Relaxed structures from a DFT study of Y in place of Hf paired with a vacancy of O at the 180° domain wall on (010) in polar orthorhombic (Pca21) Hf0.5Zr0.5O2

They can include metastable forms and reference structures, such as a clean host or a free molecule. Learned potentials proposed many of the starting structures, and made any amorphous part.

The defect with the wall at one place (Hf27O111YZr28, charge +1), relaxed in r2SCAN+rVV10:
167
Lattice="5.0629 5.2509 0 -5.0629 5.2509 0 0.001 0.0001 35.2089" pbc="T T T"
O -1.275 1.362 0.24
O -3.824 6.495 0.244
O 1.239 6.495 0.243
O -1.276 6.613 0.24
Hf 0.018 2.797 1.169
Zr -2.515 5.064 1.177
Zr 2.548 5.064 1.176
Hf 0.019 8.048 1.169
O 1.902 3.26 2.114
O -0.619 4.555 2.142
O 1.902 8.511 2.113
O -0.618 9.806 2.142
O -0.607 1.93 2.895
O -3.149 5.892 2.92
O 1.914 5.892 2.92
O -0.607 7.18 2.894
Hf 0.044 0.17 3.863
Hf 0.044 5.421 3.863
Zr -2.487 7.7 3.857
Zr 2.576 7.7 3.857
O -1.216 3.865 4.816
O -3.761 4.005 4.813
O 1.302 4.005 4.813
O -1.216 9.116 4.816
O 1.305 1.38 5.243
O -1.211 6.491 5.241
O 3.852 6.491 5.241
O 1.305 6.631 5.243
Hf 0.049 2.801 6.177
Zr -2.483 5.079 6.185
Zr 2.58 5.079 6.185
Hf 0.049 8.052 6.177
O -3.141 3.275 7.137
O 1.921 3.275 7.137
O -0.595 4.562 7.161
O -0.595 9.813 7.161
O -0.597 1.943 7.915
O -3.136 5.896 7.943
O 1.927 5.896 7.943
O -0.598 7.194 7.915
Hf 0.045 0.186 8.871
Hf 0.045 5.437 8.871
Zr -2.488 7.705 8.867
Zr 2.576 7.706 8.866
O 1.273 3.892 9.817
O -1.243 4.005 9.817
O 3.819 4.004 9.816
O 1.273 9.143 9.815
O -1.215 1.261 10.27
O 1.3 1.385 10.267
O -1.215 6.512 10.271
O 1.3 6.635 10.265
Hf 0.004 2.814 11.173
Zr -2.524 5.086 11.178
Zr 2.538 5.087 11.176
Hf 0.007 8.066 11.17
O -1.872 3.284 12.142
O -1.864 8.541 12.146
O 0.655 4.565 12.176
O 0.651 9.819 12.173
O 0.626 1.95 12.922
O -1.89 5.909 12.946
O 3.172 5.907 12.947
O 0.629 7.204 12.918
Hf -0.028 0.184 13.864
Hf -0.019 5.442 13.866
Zr -2.551 7.719 13.854
Zr 2.509 7.717 13.86
O -1.264 4.026 14.84
O 1.257 3.875 14.857
O 3.786 4.03 14.87
O 1.248 9.129 14.852
O -1.288 1.407 15.276
O -3.834 6.497 15.255
O 1.233 6.491 15.258
O -1.289 6.671 15.272
Hf -0.002 2.803 16.174
Zr -2.552 5.113 16.182
Zr 2.516 5.105 16.206
Hf -0.013 8.07 16.201
O -1.817 3.331 17.172
O 0.675 4.531 17.219
O -4.388 4.564 17.222
O -1.807 8.595 17.281
O 0.639 1.915 17.926
O -1.877 5.941 17.938
O 0.679 7.171 17.884
O 3.187 5.903 17.982
Hf -0.069 5.432 18.843
Zr 2.543 7.766 18.83
Hf -0.043 0.184 18.91
Zr -2.596 7.725 18.918
O 1.244 9.117 19.794
O 1.222 3.888 19.888
O -1.296 4.09 19.91
O 3.755 4.037 20.216
O 1.215 6.532 20.196
O -1.305 1.482 20.264
O -3.851 6.472 20.27
O -1.299 6.729 20.305
Zr 2.403 5.27 21.206
Hf 0.129 8.025 21.152
Hf -0.025 2.821 21.276
Zr -2.564 5.118 21.291
O 0.731 9.702 22.176
O -1.811 3.337 22.29
O 0.737 4.538 22.279
O 0.803 1.957 22.893
O 3.11 5.865 22.936
O -1.815 6.1 22.943
O 0.651 7.157 22.909
Y -0.043 0.108 23.984
Hf -0.054 5.397 23.995
Zr 2.473 7.692 24.003
Zr -2.669 7.6 24.216
O 3.663 3.872 24.917
O -1.348 4.012 24.94
O 1.132 3.834 24.978
O 1.225 8.994 25.045
O 1.184 6.423 25.309
O -1.303 6.533 25.419
O 3.698 6.644 25.388
O -3.826 6.527 25.476
Hf -0.103 2.782 26.387
Zr -2.594 5.013 26.407
Zr 2.455 5.056 26.359
Hf -0.074 7.994 26.367
O -1.91 3.272 27.344
O 3.136 3.256 27.298
O 0.604 4.532 27.341
O 0.572 9.776 27.325
O 0.632 7.13 28.035
O 0.59 1.904 28.07
O -1.916 5.893 28.092
O 3.15 5.89 28.066
Hf -0.064 0.147 29.059
Hf -0.062 5.396 29.07
Zr -2.599 7.689 29.057
Zr 2.472 7.672 29.08
O 1.19 3.84 30.005
O -1.324 3.992 30.005
O 3.734 3.993 29.995
O 1.19 9.086 29.995
O -3.863 6.467 30.417
O 1.199 6.467 30.416
O -1.315 6.62 30.418
O 3.746 6.608 30.423
Hf -0.061 2.779 31.388
Zr -2.594 5.063 31.394
Zr 2.47 5.056 31.4
Hf -0.063 8.033 31.386
O -1.929 3.253 32.321
O 3.137 3.254 32.322
O 0.591 4.542 32.347
O 0.59 9.796 32.343
O 0.613 1.918 33.096
O -1.91 5.881 33.123
O 3.152 5.88 33.126
O 0.613 7.168 33.093
Hf -0.028 0.167 34.08
Hf -0.028 5.418 34.08
Zr -2.558 7.685 34.079
Zr 2.504 7.686 34.077
O -1.248 3.868 34.997
O -3.795 3.989 34.998
O 1.268 3.989 34.999
O -1.248 9.118 34.998

The defect with the wall at one place (Hf27O111YZr28, charge +1), relaxed in r2SCAN+rVV10:
167
Lattice="5.0629 5.2509 0 -5.0629 5.2509 0 0.001 0.0001 35.2089" pbc="T T T"
O -1.215 1.388 0.211
O -3.763 6.516 0.219
O 1.3 6.515 0.218
O -1.214 6.639 0.214
Hf 0.08 2.819 1.117
Zr -2.451 5.091 1.127
Zr 2.612 5.091 1.123
Hf 0.083 8.07 1.12
O -3.105 3.291 2.091
O 1.949 3.298 2.098
O -0.565 4.571 2.125
O -0.568 9.82 2.124
O -0.54 1.955 2.859
O -3.078 5.915 2.892
O 1.98 5.917 2.892
O -0.535 7.207 2.869
Hf 0.117 0.194 3.811
Hf 0.127 5.442 3.81
Zr -2.414 7.732 3.802
Zr 2.652 7.724 3.805
O -1.145 3.877 4.809
O -3.701 4.035 4.799
O 1.376 4.053 4.828
O -1.161 9.131 4.808
O -1.134 1.24 5.193
O 1.386 1.439 5.206
O -1.126 6.499 5.205
O 1.392 6.678 5.227
Hf 0.107 2.823 6.147
Zr -2.41 5.12 6.129
Hf 0.099 8.061 6.13
Zr 2.643 5.131 6.165
O -3.191 3.364 7.171
O 1.865 3.38 7.241
O -0.612 4.542 7.226
O -0.625 9.765 7.182
O -0.619 1.907 7.796
O -3.084 5.973 7.827
O 1.959 5.926 7.947
O -0.542 7.155 7.873
Zr -2.406 2.545 8.798
Hf -4.868 5.44 8.773
Zr -2.32 7.78 8.82
Hf 0.168 5.415 8.885
O -1.118 3.838 9.864
O -3.632 4.174 9.942
O -1.074 9.156 9.872
O -1.078 1.232 10.111
O 1.394 1.553 10.062
O 1.387 4.139 10.241
O -1.112 6.461 10.229
O 1.401 6.853 10.23
Hf 0.036 2.672 11.171
Zr -2.392 5.192 11.269
Zr 2.72 5.363 11.259
Hf 0.039 8.062 11.263
O -0.717 4.322 12.319
O -3.533 3.688 12.457
O 3.713 4.053 12.453
O -3.432 6.619 12.541
O -1.061 1.669 12.584
O 1.67 6.003 12.849
O -0.746 6.911 12.821
Y -4.933 5.301 13.839
Hf 0.07 5.33 13.967
Zr -2.285 7.689 14.021
Zr 2.575 7.671 13.989
O 1.449 3.973 14.768
O -1.103 3.758 14.905
O -3.608 3.953 15.027
O -1.091 8.987 15.069
O -1.153 6.415 15.276
O 3.868 6.481 15.269
O -3.638 6.602 15.267
O 1.339 6.575 15.305
Hf 0.137 2.703 16.28
Zr 2.68 5.042 16.312
Zr -2.397 5.036 16.35
Hf 0.174 8.006 16.379
O 1.952 3.256 17.23
O -3.095 3.263 17.334
O -0.528 4.497 17.253
O -0.564 9.763 17.333
O -0.571 1.869 17.973
O -3.127 5.897 18.013
O 1.945 5.891 17.998
O -0.601 7.099 17.986
Hf 0.119 0.136 19.027
Hf 0.117 5.371 18.997
Zr -2.423 7.684 18.995
Zr 2.659 7.662 19.032
O -1.126 3.823 19.945
O 1.388 3.985 19.942
O -3.678 3.99 19.963
O -1.135 9.067 19.958
O -1.137 1.201 20.37
O -1.143 6.452 20.352
O -3.684 6.617 20.364
O 1.37 6.596 20.361
Hf 0.126 2.773 21.339
Zr 2.652 5.043 21.349
Zr -2.405 5.056 21.345
Hf 0.122 8.016 21.332
O -3.071 3.241 22.269
O 1.985 3.246 22.274
O -0.527 4.536 22.293
O -0.531 9.781 22.298
O -0.549 1.908 23.043
O -0.555 7.157 23.041
O -3.092 5.873 23.07
O 1.973 5.872 23.073
Hf 0.093 0.157 24.028
Hf 0.094 5.41 24.029
Zr -2.439 7.678 24.029
Zr 2.624 7.68 24.024
O 1.315 3.861 24.947
O -1.201 3.982 24.946
O 1.315 9.113 24.946
O -1.202 9.232 24.948
O -1.173 1.238 25.401
O -1.173 6.489 25.401
O -3.721 6.606 25.397
O 1.341 6.607 25.396
Hf 0.049 2.791 26.326
Zr -2.481 5.059 26.335
Zr 2.582 5.059 26.335
Hf 0.05 8.043 26.327
O -1.832 3.256 27.271
O -4.375 4.551 27.299
O 0.687 4.551 27.299
O -1.832 8.507 27.271
O 0.679 1.926 28.052
O -1.842 5.888 28.078
O 3.221 5.888 28.078
O 0.679 7.177 28.052
Hf 0.03 0.168 29.02
Hf 0.031 5.419 29.02
Zr -2.501 7.697 29.016
Zr 2.562 7.697 29.016
O 1.292 3.864 29.974
O -1.226 4.003 29.97
O 3.837 4.003 29.97
O 1.292 9.115 29.974
O -1.228 1.379 30.4
O -3.776 6.489 30.398
O 1.287 6.489 30.398
O -1.228 6.63 30.4
Hf 0.029 2.8 31.334
Zr -2.501 5.079 31.343
Zr 2.562 5.079 31.343
Hf 0.029 8.051 31.334
O -1.841 3.276 32.294
O -4.388 4.562 32.318
O 0.675 4.562 32.318
O -1.841 8.527 32.295
O 0.681 1.944 33.072
O -1.844 5.897 33.101
O 3.219 5.897 33.1
O 0.68 7.195 33.072
Hf 0.04 0.189 34.028
Hf 0.039 5.44 34.028
Zr -2.49 7.707 34.024
Zr 2.572 7.708 34.023
O -1.187 3.895 34.973
O -3.733 4.008 34.973
O 1.331 4.008 34.973
O -1.187 9.146 34.974

The defect with the wall at one place (Hf27O111YZr28, charge +1), relaxed in r2SCAN+rVV10:
167
Lattice="5.0629 5.2509 0 -5.0629 5.2509 0 0.001 0.0001 35.2089" pbc="T T T"
O -1.274 1.374 0.229
O -3.822 6.503 0.232
O 1.241 6.503 0.232
O -1.274 6.625 0.228
Hf 0.022 2.807 1.145
Hf 0.022 8.058 1.145
Zr -2.511 5.075 1.151
Zr 2.552 5.075 1.151
O 1.905 3.272 2.102
O -0.616 4.563 2.13
O 1.905 8.523 2.103
O -0.615 9.814 2.131
O -0.598 1.942 2.884
O -3.14 5.9 2.909
O 1.923 5.9 2.909
O -0.598 7.193 2.883
Hf 0.052 0.181 3.839
Hf 0.051 5.432 3.838
Zr -2.48 7.709 3.832
Zr 2.584 7.71 3.831
O -1.212 3.875 4.805
O -3.757 4.015 4.803
O 1.305 4.014 4.8
O -1.211 9.127 4.805
O -1.2 1.248 5.231
O 1.316 1.391 5.232
O -1.2 6.501 5.23
O 1.316 6.643 5.23
Hf 0.055 2.81 6.155
Zr -2.475 5.09 6.161
Zr 2.584 5.09 6.158
Hf 0.056 8.061 6.152
O -3.136 3.288 7.127
O 1.926 3.287 7.123
O -0.585 4.571 7.149
O -0.595 9.815 7.157
O -0.585 1.953 7.908
O -3.127 5.904 7.931
O 1.94 5.905 7.929
O -0.585 7.205 7.904
Hf 0.052 0.192 8.849
Zr -2.472 7.717 8.835
Zr 2.586 7.714 8.842
Hf 0.059 5.45 8.85
O 1.293 3.903 9.807
O -1.228 4.015 9.796
O 3.823 4.011 9.824
O 1.284 9.156 9.804
O 1.315 1.399 10.246
O -1.201 1.266 10.267
O -1.203 6.528 10.262
O 1.316 6.646 10.251
Hf 0.025 2.818 11.137
Zr -2.523 5.109 11.143
Zr 2.55 5.096 11.167
Hf 0.018 8.081 11.162
O -1.834 3.306 12.107
O -4.4 4.587 12.163
O 0.663 4.558 12.158
O -1.825 8.574 12.213
O 0.621 1.938 12.909
O -1.894 5.926 12.923
O 0.655 7.195 12.875
O 3.171 5.886 12.967
Hf -0.06 5.44 13.808
Zr 2.554 7.764 13.794
Hf -0.033 0.194 13.873
Zr -2.585 7.723 13.882
O 1.256 9.127 14.749
O 1.231 3.896 14.843
O -1.285 4.082 14.864
O -1.291 1.478 15.23
O 3.764 4.029 15.166
O -3.837 6.481 15.236
O 1.232 6.538 15.164
O -1.286 6.724 15.272
Hf 0.141 8.028 16.11
Hf -0.014 2.824 16.236
Zr -2.554 5.116 16.249
Zr 2.417 5.267 16.162
O 0.735 9.707 17.13
O -1.806 3.336 17.247
O 0.747 4.54 17.237
O 0.806 1.961 17.855
O 3.112 5.864 17.897
O -1.814 6.096 17.905
O 0.65 7.163 17.872
Y -0.038 0.108 18.942
Hf -0.05 5.397 18.953
Zr 2.478 7.692 18.962
Zr -2.666 7.6 19.177
O 1.136 3.835 19.939
O 3.668 3.872 19.878
O -1.343 4.012 19.899
O 1.229 8.995 20.004
O 1.188 6.423 20.268
O 3.702 6.644 20.346
O -3.823 6.527 20.436
O -1.298 6.533 20.379
Hf -0.1 2.782 21.347
Zr 2.458 5.057 21.319
Hf -0.07 7.994 21.326
Zr -2.591 5.013 21.366
O -1.905 3.273 22.305
O 3.141 3.258 22.261
O 0.609 4.53 22.303
O 0.578 9.774 22.287
O 0.593 1.903 23.028
O 3.152 5.891 23.024
O 0.634 7.128 22.993
O -1.914 5.894 23.051
Hf -0.066 0.146 24.018
Hf -0.064 5.395 24.029
Zr -2.601 7.691 24.016
Zr 2.47 7.674 24.038
O 1.187 3.836 24.972
O -1.328 3.997 24.972
O 3.731 3.999 24.962
O 1.187 9.082 24.962
O -3.865 6.461 25.374
O 1.197 6.46 25.372
O -1.316 6.627 25.374
O 3.744 6.616 25.379
Hf -0.063 8.029 26.35
Hf -0.061 2.775 26.352
Zr -2.594 5.067 26.358
Zr 2.47 5.06 26.363
O -1.905 3.268 27.305
O 0.617 4.524 27.333
O -1.903 8.521 27.306
O 0.615 9.778 27.329
O 0.628 1.898 28.04
O 0.628 7.149 28.036
O -1.893 5.9 28.064
O 3.17 5.9 28.067
Hf -0.048 0.156 29.044
Hf -0.048 5.408 29.044
Zr -2.58 7.694 29.04
Zr 2.483 7.694 29.038
O 1.208 3.848 29.992
O -1.309 4.003 29.989
O 3.754 4.003 29.989
O 1.208 9.099 29.991
O -1.305 1.375 30.407
O -3.853 6.476 30.406
O 1.21 6.477 30.405
O -1.306 6.626 30.407
Hf -0.049 2.79 31.363
Zr -2.58 5.07 31.372
Zr 2.482 5.071 31.371
Hf -0.049 8.041 31.363
O -1.915 3.265 32.31
O 3.148 3.265 32.31
O 0.602 4.552 32.334
O 0.602 9.803 32.334
O 0.617 1.93 33.084
O -1.906 5.889 33.113
O 3.156 5.889 33.113
O 0.617 7.181 33.084
Hf -0.024 0.177 34.056
Hf -0.024 5.428 34.056
Zr -2.554 7.696 34.052
Zr 2.509 7.696 34.052
O -1.246 3.88 34.986
O -3.793 3.997 34.987
O 1.27 3.997 34.987
O -1.246 9.131 34.986

The defect with the wall at one place (Hf27O111YZr28, charge +1), relaxed in r2SCAN+rVV10:
167
Lattice="5.0629 5.2509 0 -5.0629 5.2509 0 0.001 0.0001 35.2089" pbc="T T T"
O -1.28 1.376 0.228
O -3.828 6.506 0.232
O 1.235 6.506 0.232
O -1.28 6.627 0.228
Hf 0.015 2.809 1.144
Hf 0.014 8.06 1.144
Zr -2.518 5.078 1.151
Zr 2.545 5.078 1.151
O 1.893 3.276 2.104
O -0.627 4.564 2.132
O 1.893 8.528 2.105
O -0.627 9.815 2.132
O -0.609 1.944 2.881
O -3.15 5.903 2.907
O 1.912 5.903 2.907
O -0.609 7.195 2.882
Hf 0.043 0.184 3.837
Hf 0.042 5.434 3.837
Zr -2.489 7.714 3.831
Zr 2.575 7.713 3.83
O -1.223 3.874 4.809
O -3.768 4.022 4.811
O 1.294 4.021 4.807
O -1.222 9.127 4.812
O 1.305 1.403 5.227
O -1.21 6.498 5.226
O 3.853 6.495 5.227
O 1.305 6.654 5.227
Hf 0.039 2.809 6.157
Zr -2.49 5.098 6.164
Zr 2.569 5.097 6.161
Hf 0.041 8.061 6.155
O -3.18 3.311 7.155
O 1.881 3.309 7.15
O -0.63 4.558 7.17
O -0.645 9.799 7.184
O -0.623 1.941 7.887
O -3.16 5.933 7.909
O 1.904 5.929 7.91
O -0.618 7.191 7.886
Hf 0.054 0.192 8.847
Hf 0.059 5.441 8.847
Zr -2.465 7.733 8.837
Zr 2.584 7.725 8.847
O -1.209 3.886 9.827
O -3.764 4.044 9.833
O 1.314 4.038 9.835
O -1.201 9.13 9.87
O 1.332 1.418 10.239
O 1.322 6.663 10.249
O -1.183 1.243 10.259
O -1.184 6.505 10.25
Hf 0.072 2.819 11.156
Zr -2.476 5.116 11.163
Zr 2.588 5.097 11.195
Hf 0.057 8.061 11.184
O -3.135 3.306 12.115
O 1.905 3.305 12.175
O -0.63 4.559 12.187
O -0.653 9.773 12.304
O -0.558 1.95 12.9
O -3.144 5.935 12.946
O 1.924 5.93 12.935
O -0.606 7.208 12.936
Zr -2.403 2.508 13.789
Hf 0.105 0.214 13.906
Hf 0.037 5.433 13.854
Zr -2.464 7.733 13.893
O 1.297 9.156 14.736
O 1.274 3.934 14.826
O -1.236 4.019 14.849
O -1.171 1.277 15.247
O 3.756 3.908 15.226
O 1.371 6.689 15.194
O 1.357 1.42 15.282
O -1.149 6.518 15.304
Hf 0.181 8.033 16.135
Hf 0.029 2.824 16.233
Zr -2.491 5.09 16.244
Zr 2.449 5.256 16.159
O -4.321 4.503 17.098
O -1.833 3.28 17.206
O 0.702 4.572 17.201
O 0.771 1.998 17.904
O 3.071 5.821 17.931
O -1.843 6.071 17.932
O 0.614 7.196 17.919
Y -0.027 0.107 18.938
Hf -0.038 5.403 18.962
Zr 2.489 7.685 18.973
Zr -2.655 7.598 19.186
O 1.155 3.849 19.938
O 3.687 3.866 19.889
O -1.329 4.002 19.887
O 1.246 9.002 20.003
O 1.204 6.432 20.283
O -3.81 6.529 20.447
O -1.284 6.526 20.388
O 3.719 6.639 20.35
Hf -0.085 2.784 21.346
Zr 2.474 5.056 21.32
Hf -0.056 7.997 21.327
Zr -2.577 5.011 21.366
O -1.895 3.27 22.301
O 0.615 4.532 22.302
O -1.913 8.506 22.264
O 0.589 9.775 22.289
O 0.597 1.905 23.032
O 3.158 5.891 23.028
O 0.638 7.131 23
O -1.91 5.891 23.055
Hf -0.058 0.146 24.02
Hf -0.056 5.396 24.03
Zr -2.593 7.69 24.018
Zr 2.478 7.674 24.039
O 1.195 3.837 24.972
O -1.32 3.996 24.971
O 3.739 3.998 24.963
O 1.195 9.083 24.963
O -1.311 1.365 25.38
O -3.858 6.462 25.376
O 1.205 6.462 25.374
O -1.309 6.626 25.376
Hf -0.056 8.03 26.349
Hf -0.054 2.776 26.351
Zr -2.587 5.066 26.358
Zr 2.477 5.06 26.363
O -1.9 3.268 27.305
O 0.621 4.526 27.333
O -1.898 8.521 27.306
O 0.62 9.78 27.329
O 0.631 1.9 28.041
O 0.631 7.15 28.038
O -1.891 5.901 28.065
O 3.172 5.9 28.068
Hf -0.045 0.157 29.043
Hf -0.045 5.409 29.043
Zr -2.578 7.694 29.04
Zr 2.485 7.695 29.038
O 1.21 3.849 29.992
O -1.307 4.004 29.988
O 3.755 4.003 29.989
O 1.21 9.1 29.991
O -1.304 1.376 30.408
O -3.851 6.478 30.406
O 1.211 6.478 30.405
O -1.304 6.627 30.407
Hf -0.049 2.791 31.362
Zr -2.58 5.071 31.371
Zr 2.483 5.072 31.37
Hf -0.049 8.043 31.362
O -1.917 3.267 32.31
O 3.147 3.267 32.31
O 0.601 4.554 32.334
O 0.601 9.805 32.334
O 0.614 1.932 33.084
O -1.91 5.891 33.113
O 3.153 5.891 33.113
O 0.614 7.183 33.084
Hf -0.028 0.179 34.055
Hf -0.028 5.43 34.055
Zr -2.559 7.698 34.051
Zr 2.504 7.698 34.051
O -1.252 3.882 34.986
O -3.799 3.999 34.987
O 1.264 3.999 34.987
O -1.252 9.133 34.986

The defect with the wall at one place (Hf27O111YZr28, charge +1), relaxed in r2SCAN+rVV10:
167
Lattice="5.0629 5.2509 0 -5.0629 5.2509 0 0.001 0.0001 35.2089" pbc="T T T"
O -1.205 1.371 0.224
O -3.754 6.501 0.23
O 1.308 6.501 0.23
O -1.205 6.621 0.224
Hf 0.087 2.805 1.14
Zr -2.446 5.075 1.149
Zr 2.617 5.075 1.149
Hf 0.087 8.056 1.14
O -3.1 3.276 2.1
O 1.963 3.276 2.101
O -0.556 4.562 2.128
O -0.556 9.813 2.129
O -0.542 1.945 2.877
O -3.082 5.902 2.904
O 1.98 5.903 2.904
O -0.542 7.196 2.878
Hf 0.108 0.185 3.832
Hf 0.108 5.436 3.833
Zr -2.423 7.714 3.828
Zr 2.64 7.715 3.827
O -1.16 3.879 4.807
O -3.705 4.025 4.804
O 1.359 4.026 4.804
O -1.16 9.129 4.808
O -1.147 1.247 5.219
O -1.146 6.498 5.222
O -3.695 6.659 5.223
O 1.368 6.657 5.222
Hf 0.098 2.813 6.149
Zr -2.432 5.103 6.16
Zr 2.632 5.104 6.157
Hf 0.102 8.064 6.152
O -3.125 3.317 7.146
O 1.928 3.324 7.153
O -0.583 4.556 7.178
O -0.586 9.805 7.176
O -0.569 1.944 7.87
O -3.106 5.937 7.904
O 1.953 5.939 7.904
O -0.564 7.196 7.88
Hf 0.111 0.197 8.841
Hf 0.121 5.447 8.84
Zr -2.419 7.743 8.833
Zr 2.648 7.736 8.836
O -1.15 3.881 9.847
O -3.705 4.049 9.836
O -1.166 9.134 9.844
O 1.372 4.068 9.864
O -1.136 1.246 10.221
O 1.383 1.451 10.236
O -1.128 6.504 10.235
O 1.389 6.691 10.255
Hf 0.104 2.833 11.179
Zr -2.415 5.131 11.164
Zr 2.639 5.142 11.197
Hf 0.094 8.07 11.163
O -3.195 3.373 12.2
O -0.624 9.782 12.206
O 1.863 3.389 12.272
O -0.614 4.557 12.258
O -0.631 1.922 12.826
O -3.091 5.983 12.865
O -0.554 7.173 12.911
O 1.946 5.938 12.98
Hf 0.178 0.205 13.802
Zr -2.422 2.553 13.83
Hf 0.151 5.436 13.917
Zr -2.343 7.791 13.86
O -1.137 3.858 14.888
O -1.091 9.182 14.884
O -3.653 4.17 14.963
O -1.095 1.252 15.14
O 1.376 1.553 15.105
O 1.378 4.14 15.253
O -1.124 6.49 15.276
O 1.391 6.856 15.274
Hf 0.018 2.697 16.2
Zr -2.408 5.191 16.291
Zr 2.706 5.368 16.274
Hf 0.026 8.091 16.283
O -0.712 4.359 17.322
O -3.532 3.718 17.48
O 3.718 4.063 17.45
O -1.054 1.688 17.619
O -3.402 6.631 17.584
O 1.691 5.964 17.911
O -0.703 6.964 17.896
Y -4.956 5.312 18.862
Hf 0.028 5.353 19.009
Zr 2.524 7.638 19.025
Zr -2.316 7.705 19.054
O 1.296 3.811 19.762
O -1.247 3.951 19.926
O 1.329 9.004 20.062
O -1.207 9.19 20.065
O -1.233 1.301 20.298
O -1.194 6.486 20.347
O 1.294 6.515 20.349
O -3.673 6.553 20.306
Hf 0.054 2.72 21.278
Zr 2.584 5.048 21.346
Zr -2.504 5.011 21.361
Hf 0.045 8.003 21.387
O 0.71 4.496 22.227
O -1.775 3.226 22.29
O -1.825 8.483 22.31
O 0.724 9.743 22.346
O 0.719 1.86 22.991
O -1.785 5.866 23.042
O 3.271 5.867 23.032
O 0.74 7.1 23.037
Hf 0.044 0.131 24.044
Hf 0.05 5.358 24.011
Zr -2.491 7.656 24.031
Zr 2.584 7.671 24.028
O 1.289 3.812 24.955
O -1.221 3.978 24.974
O 1.298 9.06 24.979
O -1.223 9.229 24.974
O -1.212 1.354 25.378
O -3.761 6.442 25.381
O 1.305 6.43 25.377
O -1.203 6.589 25.374
Hf 0.042 8.001 26.348
Hf 0.041 2.761 26.354
Zr -2.487 5.041 26.364
Zr 2.572 5.043 26.362
O -1.801 3.25 27.309
O 0.717 4.506 27.332
O -1.808 8.494 27.302
O 0.715 9.756 27.334
O 0.722 1.88 28.041
O 0.724 7.13 28.04
O -1.798 5.882 28.069
O 3.264 5.883 28.065
Hf 0.045 0.139 29.042
Hf 0.044 5.391 29.044
Zr -2.489 7.679 29.039
Zr 2.574 7.678 29.041
O 1.297 3.834 29.991
O -1.221 3.988 29.988
O 3.842 3.988 29.986
O 1.297 9.084 29.992
O -1.218 1.36 30.407
O -3.765 6.464 30.406
O 1.297 6.464 30.407
O -1.217 6.611 30.408
Hf 0.035 2.779 31.359
Zr -2.495 5.058 31.37
Zr 2.568 5.058 31.37
Hf 0.035 8.03 31.36
O -1.835 3.254 32.309
O 0.681 4.544 32.332
O -1.835 8.505 32.308
O 0.68 9.795 32.332
O 0.693 1.922 33.083
O -1.833 5.881 33.112
O 3.23 5.881 33.112
O 0.693 7.173 33.083
Zr -2.483 7.691 34.049
Zr 2.58 7.691 34.049
Hf 0.048 0.171 34.051
Hf 0.048 5.421 34.051
O -1.178 3.877 34.984
O -3.724 3.993 34.984
O 1.339 3.993 34.984
O -1.178 9.128 34.984
